Relaxed structures: amorphous SiO2/HfO2 with an oxide layer of 50% Eu and 50% Ho

Each slab has the added oxide between SiO2 below and HfO2 above. Learned potentials melted, quenched and relaxed it. DFT then relaxed only its middle, for up to 12 steps.

A slab (Eu4Hf24Ho4O108Si24), relaxed in r2SCAN:
164
Lattice="10.5 0 0 0 10.5 0 0 0 29" pbc="T T F"
O 4.016 4.548 5.18
O 1.372 5.433 5.299
O 9.2 5.596 5.252
O 5.059 8.904 5.261
O 6.581 5.103 5.386
O 3.246 7.139 5.359
O 7.426 7.683 5.425
O 5.934 2.507 5.544
O 7.062 10.428 5.498
O 8.515 2.015 5.647
O 2.529 9.743 5.638
O 0.161 3.307 5.82
Si 2.9 5.617 5.767
Si 7.759 6.128 5.834
O 0.315 0.647 5.95
Si 5.436 4.038 5.851
Si 3.629 8.592 5.931
Si 6.535 8.962 5.927
Si 0.003 4.905 5.973
Si 7.073 1.446 6.077
Si 9.963 1.967 6.35
Si 1.467 10.311 6.723
O 2.956 5.472 7.392
O 7.894 6.068 7.445
O 0.84 8.974 7.441
O 5.168 4.098 7.466
O 10.377 5.223 7.572
O 3.792 8.636 7.567
O 6.391 8.9 7.566
O 7.075 1.338 7.696
O 2.117 0.875 7.796
O 5.305 6.587 7.926
O 9.82 1.981 7.97
Si 4.356 5.309 8.191
O 4.625 1.343 8.275
Si 5.158 8.145 8.308
Si 9.157 5.873 8.425
Si 3.158 1.413 8.867
O 9.624 7.383 8.881
Si 0.179 8.636 8.893
Si 6.098 1.684 8.966
O 10.012 10.074 9.288
Si 9.847 1.183 9.405
O 2.696 2.892 9.44
O 6.567 3.175 9.458
O 8.831 4.811 9.592
O 4.136 5.287 9.794
O 1.347 8.177 9.934
O 4.977 8.406 9.867
O 2.827 0.705 10.335
O 5.867 0.817 10.331
O 8.492 1.374 10.292
O 0.459 1.897 10.342
Si 7.479 4.234 10.297
O 6.642 5.6 10.541
Si 2.007 2.09 10.735
Si 5.118 5.468 11.089
Si 4.611 8.382 11.438
Si 1.564 8.148 11.544
O 7.961 3.511 11.664
Si 8.304 1.918 11.829
Si 5.656 0.534 11.926
O 4.744 6.826 11.934
O 3.088 8.73 11.862
O 5.064 4.2 12.018
O 5.639 9.409 12.133
O 2.178 2.823 12.151
O 1.621 6.651 12.199
O 0.456 9.033 12.257
O 7.028 1.179 12.586
O 4.405 1.113 12.748
O 9.612 1.732 12.701
Ho 1.068 4.643 12.673
Eu 4.13 3.195 13.548
O 2.597 4.696 14.093
Ho 10.008 9.091 14.096
O 8.817 7.322 14.297
O 10.313 4.337 14.367
Eu 3.148 6.858 14.41
O 8.376 0.072 14.844
Eu 9.976 1.869 14.781
O 0.978 0.17 14.916
O 5.218 5.875 14.935
Ho 3.112 0.218 15.139
O 4.068 8.864 15.066
O 0.883 7.429 15.169
O 4.876 1.777 15.301
Hf 9.718 6.019 15.329
Hf 6.78 0.98 15.556
O 7.97 2.546 15.595
O 7.892 5.188 15.799
Si 6.395 5.739 15.976
O 2.945 7.016 17.035
O 6.581 7.111 16.974
O 6.619 9.987 17.097
O 2.782 1.924 17.167
O 10.067 2.001 17.214
O 5.916 4.675 17.188
O 9.59 7.095 17.167
Ho 1.124 8.333 17.235
Eu 4.627 8.461 17.225
O 2.815 9.846 17.202
O 10.053 4.507 17.297
O 6.399 2.09 17.43
O 2.859 4.374 17.411
O 9.731 9.667 17.364
Hf 8.315 3.147 17.499
Hf 4.516 3.083 17.61
Hf 8.138 8.475 17.689
Hf 1.195 3.185 17.796
Hf 2.9 5.892 18.75
Hf 2.84 0.5 18.843
Hf 9.966 0.532 18.833
Hf 9.854 5.861 18.847
Hf 6.359 0.612 18.899
O 8.249 1.684 18.94
Hf 6.314 5.838 18.913
O 1.092 6.892 18.893
O 4.55 1.715 19.049
O 4.671 6.925 18.983
O 8.06 4.447 19.139
O 8.049 7.018 19.128
O 1.159 1.733 19.163
O 4.692 9.749 19.234
O 1.089 4.436 19.348
O 4.662 4.363 19.298
O 1.135 9.719 19.291
O 8.028 9.683 19.32
O 2.865 5.592 20.945
O 6.367 5.593 20.944
O 9.865 5.592 20.943
O 2.863 0.344 20.957
O 6.366 0.343 20.954
O 9.863 0.344 20.959
O 2.865 3.063 21.144
O 6.362 3.064 21.145
O 9.863 3.065 21.145
O 2.865 8.318 21.149
O 6.363 8.317 21.148
O 9.864 8.317 21.149
Hf 1.114 4.178 21.426
Hf 4.614 4.178 21.428
Hf 8.113 4.179 21.427
Hf 1.114 9.432 21.441
Hf 4.615 9.43 21.439
Hf 8.114 9.431 21.44
Hf 2.864 1.595 22.539
Hf 6.364 1.593 22.538
Hf 9.863 1.597 22.54
Hf 2.864 6.84 22.531
Hf 6.363 6.84 22.531
Hf 9.863 6.839 22.531
O 1.115 0.298 22.916
O 4.618 0.296 22.913
O 8.112 0.298 22.915
O 1.114 5.544 22.901
O 4.615 5.544 22.901
O 8.117 5.545 22.901
O 1.114 2.74 22.956
O 4.612 2.738 22.959
O 8.112 2.74 22.957
O 1.114 7.984 22.96
O 4.612 7.984 22.961
O 8.112 7.985 22.959

A slab (Eu4Hf24Ho4O108Si24), relaxed in r2SCAN:
164
Lattice="10.5 0 0 0 10.5 0 0 0 30" pbc="T T F"
O 4.233 2.712 5.548
O 6.726 3.791 5.478
O 1.91 1.123 5.937
O 9.252 4.657 5.974
O 4.84 5.424 6.142
Si 5.255 3.833 6.163
O 0.233 6.815 6.291
O 0.331 9.541 6.313
Si 3.357 1.663 6.464
Si 7.985 3.82 6.506
O 4.16 0.255 6.692
O 8.288 2.269 6.824
O 8.543 8.26 6.767
Si 10.364 5.351 6.929
Si 10.164 8.204 6.926
Si 1.011 0.326 7.039
O 1.026 4.237 7.072
O 6.202 9.382 7.166
O 4.175 7.852 7.298
Si 4.406 6.244 7.508
Si 4.647 9.438 7.545
O 10.489 1.35 7.744
O 2.946 2.609 7.745
O 5.408 3.419 7.76
Si 7.622 9.087 7.82
O 7.623 4.59 7.896
O 3.037 5.492 7.898
Si 8.918 1.454 8.063
Si 2.288 4.052 8.073
O 8.337 10.475 8.156
O 1.908 10.267 8.263
O 9.9 5.67 8.462
O 10.433 8.205 8.54
Si 6.268 4.406 8.749
O 5.475 5.844 8.716
O 4.267 9.809 9.086
O 7.386 8.302 9.205
O 8.599 2.178 9.46
Si 10.288 6.881 9.468
O 1.87 3.942 9.619
Si 2.804 10.29 9.628
O 6.431 3.62 10.11
O 1.163 6.435 10.208
Si 7.479 2.452 10.595
O 1.882 9.427 10.636
O 3.275 0.973 10.678
O 9.175 7.135 10.656
Si 7.638 7.778 10.709
O 6.719 1.028 10.822
Si 1.48 4.93 10.846
O 6.816 6.614 11.437
O 0.146 4.466 11.573
O 7.449 9.064 11.727
O 2.801 4.94 11.817
O 7.914 3.094 11.988
Si 1.259 9.646 12.113
Si 6.679 10.471 12.055
Si 3.91 0.726 12.163
O 5.074 10.013 12.208
Eu 8.817 5.181 12.387
O 10.442 10.47 12.38
O 4.525 2.008 12.826
O 1.248 8.206 12.756
O 2.585 10.493 13.028
Si 3.543 5.254 13.222
O 7.284 0.594 13.4
O 5.132 4.938 13.361
O 3.534 6.907 13.401
Eu 5.758 7.361 13.434
Ho 6.293 2.912 13.658
O 10.327 6.039 14.011
O 7.907 7.02 13.96
O 8.219 4.064 14.297
Hf 1.631 7.095 14.298
Ho 9.416 10.427 14.297
O 2.491 4.948 14.459
Si 9.238 6.945 14.849
Si 2.405 10.38 14.804
O 10.193 8.289 14.941
O 0.903 0.178 15.181
O 2.749 8.833 15.212
O 3.513 0.897 15.346
O 9.272 1.802 15.383
Si 9.047 3.39 15.487
O 5.532 3.241 15.665
O 5.382 8.229 15.653
O 10.297 4.276 16.052
O 1.753 6.856 16.322
O 6.505 0.805 16.379
O 8.928 6.587 16.407
O 8.46 9.585 16.444
Ho 1.979 4.652 16.555
Hf 4.675 1.596 16.756
O 8.029 3.46 16.826
Hf 6.495 9.356 16.918
Hf 3.629 7.919 17.006
O 3.992 5.911 17.106
Hf 5.347 4.419 17.22
Eu 0.033 8.319 17.227
O 3.551 3.275 17.294
Eu 8.551 1.188 17.535
Hf 8.975 4.985 17.736
O 4.624 10.249 17.698
O 6.848 5.596 18.054
O 10.284 3.156 18.307
O 2.118 8.727 18.254
O 5.829 2.779 18.393
O 0.013 6.257 18.438
O 5.332 7.988 18.368
O 7.118 10.034 18.845
O 10.131 10.036 18.762
Hf 5.113 9.848 19.7
O 8.645 4.769 19.801
O 8.358 1.902 19.869
Hf 6.538 6.566 19.851
O 8.315 7.511 19.946
Hf 1.452 9.855 19.941
O 3.286 10.402 20.025
Hf 6.609 2.844 20.205
Hf 10.119 2.919 20.171
Hf 10.011 6.347 20.312
Ho 8.62 9.705 20.372
O 5.914 4.754 20.63
O 0.493 1.124 20.675
O 5.761 1.124 20.694
O 0.354 8.232 20.701
O 0.492 4.654 20.779
O 5.713 8.196 20.762
O 7.165 9.911 22.35
O 1.919 2.916 22.354
O 7.169 2.918 22.353
O 1.917 6.406 22.355
O 7.168 6.408 22.355
O 1.915 9.907 22.351
O 9.89 2.91 22.548
O 4.637 9.904 22.548
O 9.888 9.91 22.542
O 4.642 2.908 22.554
O 4.639 6.406 22.555
O 9.889 6.409 22.551
Hf 0.503 1.159 22.834
Hf 5.751 1.156 22.835
Hf 0.506 4.659 22.838
Hf 5.756 4.658 22.842
Hf 0.502 8.158 22.834
Hf 5.751 8.156 22.837
Hf 3.167 2.905 23.941
Hf 8.417 2.908 23.938
Hf 3.166 6.403 23.943
Hf 8.417 6.408 23.94
Hf 3.164 9.902 23.939
Hf 8.416 9.908 23.934
O 1.869 1.16 24.308
O 7.12 1.162 24.307
O 1.872 4.658 24.316
O 7.123 4.661 24.317
O 1.869 8.155 24.31
O 7.121 8.163 24.309
O 4.309 1.151 24.361
O 9.561 1.156 24.359
O 4.315 4.654 24.367
O 9.565 4.657 24.361
O 4.31 8.156 24.365
O 9.562 8.162 24.36

A slab (Eu4Hf24Ho4O108Si24), relaxed in r2SCAN:
164
Lattice="10.5 0 0 0 10.5 0 0 0 30" pbc="T T F"
O 2.177 1.953 5.352
O 4.917 3.121 5.614
O 10.025 1.533 5.77
O 7.594 2.522 5.866
O 1.139 9.95 5.872
O 7.888 10.375 5.999
Si 1.027 1.058 6.13
Si 3.613 2.255 6.125
O 4.228 0.771 6.299
Si 8.544 1.323 6.415
O 7.317 7.693 6.396
Si 6.32 3.353 6.451
O 6.665 4.953 6.458
O 0.892 7.412 6.611
O 9.104 5.886 6.731
O 3.289 8.769 6.75
Si 1.653 8.799 6.919
O 0.946 4.78 6.953
Si 7.544 6.204 7.038
Si 7.343 9.203 6.999
Si 0.102 6.146 7.26
Si 4.272 9.977 7.268
O 3.107 3.1 7.425
O 5.803 9.532 7.391
O 1.308 1.248 7.736
O 6.145 2.661 7.929
Si 2.081 4.221 7.96
O 8.712 1.345 8.059
O 3.034 5.487 8.316
O 8.376 9.32 8.279
O 1.35 9.315 8.461
O 7.179 6.339 8.617
O 3.615 0.023 8.653
Si 2.012 0.276 8.847
O 10.498 6.438 8.84
Si 8.544 0.18 9.183
O 1.325 3.713 9.311
Si 5.79 3.055 9.465
O 5.038 4.488 9.451
Si 3.875 5.56 9.73
O 7.183 0.429 10
O 4.996 1.834 10.153
Si 7.317 6.638 10.213
O 4.272 7.074 10.152
O 9.748 10.4 10.213
O 1.947 0.96 10.275
O 7.075 3.326 10.439
Si 10.382 6.703 10.423
O 6.658 8.07 10.468
O 4.795 9.761 10.644
O 8.826 6.705 10.74
Si 1.528 4.205 10.831
Si 5.789 0.567 10.861
O 2.971 4.912 10.941
O 0.504 8.13 10.932
Si 5.124 8.226 10.998
O 0.458 5.382 11.256
O 6.594 5.694 11.346
Si 10.281 9.52 11.458
Si 1.795 1.331 11.815
O 1.227 2.926 11.825
Si 6.806 4.118 11.85
O 0.689 0.14 12.271
O 6.04 0.71 12.412
O 5.367 3.674 12.527
O 5.06 8.094 12.598
O 9.239 9.036 12.566
O 8.056 4.059 12.812
O 2.855 1.122 12.975
Eu 10.008 4.106 13.71
Si 4.762 3.937 14.02
Ho 6.513 7.169 13.998
Eu 4.805 10.197 13.955
Si 9.251 8.535 14.123
O 9.225 6.901 14.221
O 3.173 3.993 14.274
O 5.58 5.285 14.492
Ho 1.265 0.435 14.556
O 10.344 2.194 14.614
O 7.809 8.964 14.676
O 10.47 9.182 14.978
O 5.418 2.986 15.204
O 5.381 8.382 15.238
O 2.925 9.816 15.225
O 0.54 5.309 15.449
O 8.627 4.289 15.645
O 3.164 6.396 15.774
O 5.907 0.383 15.853
Hf 2.362 4.748 16.016
O 7.296 6.456 16.119
Hf 6.598 4.55 16.176
Hf 9.288 6.116 16.24
Ho 3.656 8.243 16.549
O 0.863 0.819 16.729
Eu 9.319 2.244 16.686
Ho 6.954 9.115 16.708
Hf 5.397 1.849 16.993
O 3.421 3.077 17.099
O 7.136 2.795 17.166
O 0.688 3.29 17.417
Eu 0.202 9.32 17.355
O 8.706 0.088 17.501
O 9.088 7.818 17.48
O 3.8 0.645 17.67
O 5.374 4.875 17.671
O 5.395 8.157 17.94
Hf 2.087 1.752 17.955
O 2.33 5.284 18.133
O 9.513 5.46 18.191
O 2.06 8.285 18.198
O 6.21 0.376 18.596
Hf 4.005 4.321 18.93
Hf 0.657 4.615 18.935
O 5.066 2.54 19.33
Hf 8.027 0.341 19.376
O 2.196 0.227 19.492
O 9.133 2.062 19.471
O 2.197 3.062 19.503
Hf 9.11 7.356 19.546
Hf 4.359 0.385 19.558
O 7.592 8.844 19.69
O 10.402 9.04 19.677
Hf 5.712 7.632 19.774
O 4.306 6.113 20.019
Hf 1.926 8.77 20.05
O 0.425 6.414 20.109
O 7.372 6.354 20.073
O 4.116 9.009 20.206
O 0.33 3.989 20.903
O 7.393 3.817 21.081
O 3.899 3.909 21.116
O 7.302 1.23 21.191
O 3.89 1.376 21.278
O 0.448 1.557 21.392
Hf 9.149 2.802 21.386
Hf 2.07 2.905 21.55
Hf 5.673 2.921 21.477
O 5.633 7.329 21.849
O 2.131 7.33 21.855
O 9.145 7.326 21.854
Hf 0.403 5.792 22.053
Hf 3.903 5.795 22.052
Hf 7.407 5.793 22.052
O 5.653 4.809 22.549
O 2.136 9.9 22.532
O 5.641 9.902 22.52
O 9.136 9.896 22.534
O 2.152 4.807 22.55
O 9.151 4.803 22.559
Hf 0.381 0.499 23.079
Hf 3.883 0.501 23.069
Hf 7.384 0.5 23.08
O 2.141 1.837 23.234
O 5.64 1.837 23.236
O 9.143 1.833 23.252
Hf 2.138 8.232 23.66
Hf 5.639 8.237 23.655
Hf 9.142 8.229 23.662
O 0.393 6.978 23.799
O 3.892 6.982 23.793
O 7.393 6.984 23.79
O 0.388 9.419 24.38
O 3.894 9.423 24.372
O 7.382 9.422 24.38

A slab (Eu4Hf24Ho4O108Si24), relaxed in r2SCAN:
164
Lattice="10.5 0 0 0 10.5 0 0 0 29" pbc="T T F"
O 7.251 0.693 5.116
O 0.292 7.362 5.147
O 4.544 0.043 5.2
O 9.718 9.804 5.232
O 3.735 7.748 5.341
O 1.915 9.595 5.272
O 5.562 2.706 5.59
O 0.119 4.393 5.565
Si 0.486 8.895 5.716
Si 3.477 9.357 5.722
Si 8.717 0.44 5.848
Si 5.759 1.071 5.753
O 9.642 1.796 5.846
O 4.323 5.068 5.846
Si 0.344 5.976 6.043
Si 3.5 6.407 6.303
Si 5.507 4.121 6.462
O 1.92 6.02 6.521
Si 10.071 3.192 6.559
O 6.832 5.11 6.593
O 9.479 6.137 6.973
O 5.866 0.78 7.349
O 8.721 3.647 7.324
O 8.28 10.356 7.32
O 0.529 8.757 7.351
O 3.595 9.379 7.351
Si 8.234 5.179 7.461
O 4.152 6.838 7.73
O 6.113 8.684 7.736
O 0.654 3.058 7.775
O 5.189 3.599 7.97
Si 6.819 10.139 8.003
Si 4.563 8.34 8.155
O 0.574 0.648 8.347
Si 0.458 9.596 8.723
Si 1.332 2.017 8.795
O 2.968 2.116 8.752
O 7.823 5.66 8.925
Si 3.968 3.423 9.059
O 2.979 4.647 9.297
O 6.878 10.313 9.626
O 4.319 8.638 9.701
O 9.684 9.178 9.667
O 1.759 9.273 9.679
O 0.399 6.922 10.217
O 0.81 2.244 10.318
O 4.906 3.207 10.417
Si 7.955 5.684 10.509
Si 3.019 8.972 10.63
Si 9.87 7.979 10.796
O 8.959 4.518 11.008
Eu 1.985 5.644 10.974
O 8.425 7.148 11.047
O 6.471 5.435 11.151
Si 6.967 9.94 11.174
Si 5.352 4.287 11.525
O 3.34 10.279 11.53
O 2.973 7.673 11.614
O 6.113 8.79 11.792
Si 0.986 2.358 11.907
O 7.968 0.285 12.012
O 4.104 5.255 11.957
O 2.041 3.522 12.194
O 10.023 8.621 12.294
Si 9.622 4.388 12.505
O 10.065 2.805 12.604
O 1.243 0.914 12.662
O 0.26 5.533 12.698
Ho 4.881 7.256 12.727
O 5.737 3.555 12.923
Si 2.837 0.314 12.986
Ho 9.517 0.113 13.518
O 3.686 1.548 13.491
O 8.555 4.846 13.594
Ho 3.558 3.64 13.708
Ho 9.355 7.049 13.773
O 2.672 9.605 14.021
O 7.047 6.799 14.096
O 8.042 9.052 14.537
O 4.552 5.564 14.574
O 5.183 8.418 14.639
Eu 6.662 4.616 14.68
Si 6.75 8.175 14.947
O 0.188 9.394 14.967
O 8.771 1.049 15.435
O 3.095 3.125 15.803
O 9.489 6.784 15.946
Hf 1.952 9.586 15.89
O 5.67 2.11 16.203
O 0.416 3.921 16.164
O 8.063 3.929 16.249
O 3.252 0.565 16.345
Eu 4.46 6.878 16.308
Si 4.048 1.959 16.492
O 6.787 7.929 16.593
Eu 9.139 9.33 16.611
O 2.422 7.807 16.685
Hf 7.688 1.973 16.756
Hf 9.57 5.129 16.953
Hf 1.829 3.684 17.448
O 0.685 10.015 17.522
O 5.888 5.576 17.603
O 3.206 5.281 17.667
O 7.767 0.254 17.809
O 3.822 2.583 18.043
O 0.71 5.475 18.233
O 1.181 2.156 18.522
Hf 7.032 7.137 18.544
O 8.362 2.78 18.564
Hf 2.128 6.897 18.567
O 4.694 10.437 18.554
O 8.439 5.58 18.695
O 4.401 7.34 18.666
O 8.668 8.362 18.686
Hf 4.626 5.165 19.199
Hf 1.098 0.33 19.269
O 2.277 8.758 19.43
Hf 4.663 1.614 19.585
O 5.725 3.434 19.577
Hf 7.931 10.011 19.634
Hf 7.615 4.071 19.727
O 6.372 8.615 19.783
Hf 4.308 9.021 19.771
O 9.772 0.395 20.098
O 2.93 5.894 20.145
O 6.339 5.892 20.139
O 2.92 0.809 20.212
O 6.421 0.845 20.236
O 1.063 4.611 21.775
O 4.562 4.609 21.773
O 8.059 4.611 21.776
O 1.064 9.862 21.773
O 4.561 9.858 21.774
O 8.059 9.861 21.771
O 1.063 1.888 21.968
O 4.561 1.885 21.969
O 8.061 1.887 21.968
O 1.061 7.136 21.967
O 4.561 7.133 21.968
O 8.061 7.136 21.968
Hf 2.811 0.771 22.259
Hf 6.311 0.77 22.259
Hf 9.811 0.773 22.255
Hf 2.81 6.02 22.257
Hf 6.31 6.02 22.259
Hf 9.81 6.022 22.259
Hf 1.063 3.356 23.359
Hf 4.562 3.355 23.357
Hf 8.062 3.356 23.359
Hf 1.062 8.606 23.355
Hf 4.562 8.604 23.358
Hf 8.062 8.607 23.355
O 2.812 4.647 23.73
O 6.309 4.647 23.731
O 9.811 4.65 23.732
O 2.811 9.897 23.731
O 6.312 9.897 23.73
O 9.81 9.899 23.725
O 2.811 2.206 23.786
O 6.312 2.206 23.785
O 9.811 2.208 23.783
O 2.81 7.456 23.782
O 6.311 7.456 23.784
O 9.811 7.459 23.783

A slab (Eu4Hf24Ho4O108Si24), relaxed in r2SCAN:
164
Lattice="10.5 0 0 0 10.5 0 0 0 29" pbc="T T F"
O 6.674 5.241 5.346
O 9.338 4.465 5.487
O 5.724 2.921 5.59
O 8.583 6.984 5.576
O 5.652 0.36 5.72
O 3.814 4.537 5.801
O 0.122 8.522 5.818
O 7.84 9.416 5.814
O 0.932 2.723 5.863
Si 5.435 4.437 6.045
Si 8.158 5.497 5.976
O 5.369 8.294 5.966
O 1.144 0.239 6.061
O 3.397 1.702 6.154
O 3.029 6.829 6.182
Si 9.041 8.372 6.232
Si 5.002 1.686 6.336
Si 0.051 3.935 6.441
Si 6.322 9.556 6.38
Si 1.845 1.586 6.563
O 1.177 5.092 6.663
O 2.973 9.179 6.707
Si 1.333 9.261 6.665
Si 2.759 5.348 6.764
Si 4.019 7.942 6.798
O 5.596 4.886 7.607
O 8.157 5.403 7.603
O 9.838 3.473 7.835
O 5.412 1.902 7.882
O 8.956 8.503 7.854
O 6.14 9.698 7.998
O 1.737 1.59 8.183
O 4.577 7.365 8.235
O 0.969 8.95 8.221
O 3.217 5.222 8.347
Si 8.679 4.283 8.654
Si 4.744 5.787 8.66
O 9.903 0.354 8.916
Si 9.995 9.21 8.866
O 7.448 3.324 9.112
Si 6.234 2.265 9.213
Si 0.781 1.167 9.425
Si 5.881 9.945 9.568
O 6.711 0.836 9.862
O 4.305 10.123 9.948
O 9.018 4.959 10.117
O 5.06 5.773 10.197
O 1.694 0.149 10.3
O 0.458 2.513 10.265
O 9.986 8.479 10.312
O 5.277 2.911 10.367
O 6.499 8.774 10.498
Si 2.987 9.875 10.881
O 1.985 4.625 11.31
O 2.739 8.336 11.263
Si 0.994 3.413 11.54
Ho 3.386 6.235 11.52
Si 8.729 4.451 11.643
O 7.648 3.208 11.685
Si 5.967 3.064 11.817
Si 9.73 8.819 11.893
O 9.537 10.392 12.003
Si 6.792 8.498 12.069
O 10.097 3.925 12.263
O 8.33 8.018 12.283
O 3.171 0.078 12.381
O 5.434 4.462 12.507
O 1.57 2.316 12.571
O 5.97 7.156 12.574
O 5.952 1.784 12.722
O 7.985 5.471 12.711
Ho 8.117 1.148 12.848
O 6.609 9.805 12.961
Si 6.387 5.665 13.116
O 0.102 8.179 13.103
Si 2.46 1.241 13.344
O 3.481 6.796 13.564
Eu 2.235 8.633 13.835
O 3.683 1.979 14.05
O 1.513 0.398 14.344
Eu 5.332 0.448 14.544
O 8.95 1.764 14.639
O 6.157 5.56 14.68
Eu 8.981 7.185 14.705
O 4.05 9.248 14.998
Eu 4.294 3.878 15.116
O 0.094 5.92 15.2
Ho 4.897 7.315 15.386
O 6.065 2.497 15.522
O 7.252 0.07 15.668
Ho 0.369 1.727 15.738
O 7.125 7.958 15.831
O 3.305 5.717 15.956
O 2.256 2.931 16.07
O 1.76 8.192 16.164
Hf 7.713 1.947 16.41
Hf 1.51 6.151 16.497
O 9.392 3.127 16.727
O 9.492 0.37 17.156
O 9.465 7.943 17.162
Hf 7.882 9.353 17.157
O 4.168 0.437 17.425
O 4.47 3.717 17.365
O 4.169 7.863 17.393
O 1.573 0.774 17.524
Hf 2.752 9.31 17.544
Hf 3.093 2.224 17.693
O 0.673 4.627 17.826
O 7.07 0.837 18.049
O 7.302 3.498 18.205
Hf 9.248 3.97 18.46
O 1.586 6.738 18.545
O 6.317 5.968 18.631
O 6.495 8.96 18.609
Hf 0.027 0.457 18.872
Hf 5.578 4.158 18.901
Hf 10.335 7.693 18.923
O 1.237 9.258 18.89
Hf 5.473 0.352 19.003
Hf 5.199 7.487 19.002
O 2.074 2.961 19.186
O 4.613 2.222 19.456
O 9.63 2.302 19.475
Hf 1.761 4.846 19.467
O 3.825 5.62 19.541
O 9.503 5.851 19.501
O 4.056 9.329 19.516
O 9.288 9.406 19.491
O 0.208 0.591 21.131
O 5.457 0.583 21.127
O 0.202 4.1 21.128
O 5.451 4.086 21.122
O 0.21 7.605 21.139
O 5.458 7.581 21.13
O 2.927 0.589 21.323
O 8.177 0.59 21.327
O 2.921 4.089 21.315
O 8.174 4.095 21.322
O 2.928 7.592 21.326
O 8.18 7.594 21.334
Hf 4.038 2.34 21.604
Hf 9.287 2.344 21.608
Hf 4.042 5.838 21.605
Hf 9.292 5.844 21.618
Hf 4.043 9.34 21.61
Hf 9.296 9.344 21.622
Hf 1.454 0.593 22.716
Hf 6.703 0.587 22.715
Hf 1.454 4.093 22.711
Hf 6.699 4.088 22.71
Hf 1.459 7.594 22.721
Hf 6.705 7.587 22.718
O 2.597 2.343 23.133
O 5.402 2.339 23.08
O 7.844 2.34 23.133
O 0.153 2.352 23.082
O 0.161 5.848 23.091
O 2.604 5.838 23.133
O 5.406 5.832 23.083
O 7.849 5.837 23.142
O 2.603 9.344 23.139
O 5.408 9.336 23.088
O 7.849 9.341 23.144
O 0.159 9.352 23.102

A slab (Eu4Hf24Ho4O108Si24), relaxed in r2SCAN:
164
Lattice="10.5 0 0 0 10.5 0 0 0 29" pbc="T T F"
O 9.456 5.36 5.149
O 4.896 7.964 5.145
O 6.75 5.894 5.171
O 4.37 0.25 5.446
O 0.571 7.324 5.446
O 1.628 4.806 5.531
O 2.514 9.02 5.547
O 4.18 5.397 5.603
Si 5.356 6.507 5.764
O 6.089 2.103 5.912
O 3.513 2.834 5.89
Si 0.357 5.767 5.885
Si 4.083 9.208 5.869
O 0.042 10.028 5.899
Si 8.049 5.33 5.976
Si 1.043 8.726 6.106
Si 3.06 4.377 6.204
Si 4.574 1.642 6.263
O 7.927 3.803 6.484
O 8.487 1.21 6.681
Si 7.349 2.369 6.893
Si 9.803 0.37 7.103
O 8.207 6.273 7.296
O 5.62 6.753 7.347
O 0.142 5.611 7.505
O 4.476 9.098 7.45
O 1.114 8.47 7.698
O 0.369 1.413 7.808
O 2.906 4.525 7.827
O 4.504 1.344 7.868
O 9.441 9.755 8.232
Si 4.758 7.742 8.284
O 6.78 2.412 8.429
Si 9.351 6.058 8.41
O 3.315 7.041 8.45
Si 0.017 8.71 8.856
Si 5.502 1.694 9.135
Si 3.316 5.451 9.127
O 9.739 7.356 9.248
O 8.487 5.071 9.331
Si 0.246 1.874 9.365
O 10.293 3.386 9.651
O 5.306 8.272 9.715
O 1.762 1.799 9.96
O 6.515 0.808 10.118
O 9.509 1.044 10.093
O 4.403 2.444 10.089
O 2.425 4.421 10.137
O 4.647 5.448 10.097
O 0.681 9.206 10.251
Si 9.043 4.078 10.427
Si 2.865 2.887 10.461
Si 7.986 1.302 10.725
O 7.95 2.959 10.871
O 3.011 8.342 11.02
Si 4.635 8.42 11.224
O 9.558 5.011 11.616
Si 1.604 8.928 11.598
Si 4.93 5.52 11.776
O 5.201 7.108 12.021
O 4.862 9.792 12.033
O 2.91 2.702 12.115
O 8.101 0.814 12.232
O 5.984 4.469 12.351
O 1.735 10.389 12.38
O 3.496 5.232 12.556
O 1.039 7.831 12.637
Ho 3.709 0.66 13.108
O 1.047 4.258 13.144
Si 9.96 4.692 13.143
Si 2.663 4.011 13.156
Ho 10.119 0.92 13.252
Eu 7.019 2.759 13.459
O 9.212 3.315 13.545
O 9.651 5.982 14.077
O 5.403 1.509 14.373
O 10.342 9.611 14.359
O 2.967 3.42 14.612
Hf 0.701 7.518 14.588
O 8.394 1.059 14.684
O 0.517 1.914 15.1
O 1.552 5.828 15.208
O 3.515 0.239 15.287
Ho 8.353 9.466 15.423
O 7.252 3.315 15.725
Hf 1.305 4.011 15.74
O 7.195 7.545 15.658
Si 5.017 0.712 15.773
O 2.13 8.348 15.79
Eu 1.363 0.006 16.098
Hf 9.16 2.148 16.115
Ho 8.52 5.956 16.097
O 6.152 10.111 16.124
O 9.882 4.051 16.248
O 9.873 7.811 16.157
O 9.569 0.083 16.956
O 4.851 1.696 17.17
Eu 6.159 8.085 17.529
Hf 6.533 3.148 17.559
O 1.924 4.286 17.59
O 4.392 6.578 17.645
Hf 2.803 7.836 17.627
O 1.609 1.608 17.77
O 8.105 2.004 17.856
O 7.4 4.873 17.938
O 1.044 6.813 17.989
O 4.163 9.205 18.025
O 8.353 7.253 18.071
O 1.444 9.404 18.229
Hf 10.118 8.258 18.252
Hf 3.092 2.94 18.444
O 4.881 3.934 18.483
O 6.926 9.753 18.935
Eu 4.962 0.261 19.322
O 9.88 4.58 19.345
Hf 0.995 0.562 19.427
Hf 8.26 0.652 19.396
Hf 1.114 5.44 19.452
Hf 4.511 5.691 19.463
Hf 8.313 5.811 19.469
O 9.812 9.773 19.552
O 2.933 6.962 19.831
O 2.93 1.507 19.9
O 6.541 1.812 19.882
O 9.996 1.755 19.932
O 2.828 4.319 19.883
O 6.32 6.645 19.855
O 10.003 7.044 19.965
O 1.187 0.532 21.552
O 4.697 0.533 21.554
O 8.188 0.531 21.557
O 1.187 5.783 21.553
O 4.694 5.784 21.555
O 8.187 5.78 21.556
O 1.186 3.056 21.745
O 4.689 3.058 21.747
O 1.188 8.307 21.744
O 4.691 8.308 21.748
O 8.186 3.056 21.753
O 8.189 8.306 21.75
Hf 2.938 1.944 22.036
Hf 6.437 1.94 22.041
Hf 9.936 1.941 22.039
Hf 2.939 7.193 22.036
Hf 6.44 7.191 22.04
Hf 9.938 7.192 22.038
Hf 1.188 4.527 23.134
Hf 4.689 4.527 23.137
Hf 8.187 4.527 23.14
Hf 1.19 9.777 23.135
Hf 4.692 9.777 23.137
Hf 8.19 9.776 23.139
O 2.94 0.57 23.505
O 6.439 0.567 23.515
O 9.938 0.569 23.512
O 2.937 5.819 23.506
O 6.438 5.817 23.513
O 9.937 5.819 23.511
O 2.936 3.379 23.56
O 6.435 3.377 23.567
O 9.939 3.379 23.564
O 2.939 8.63 23.562
O 6.44 8.626 23.566
O 9.941 8.629 23.562
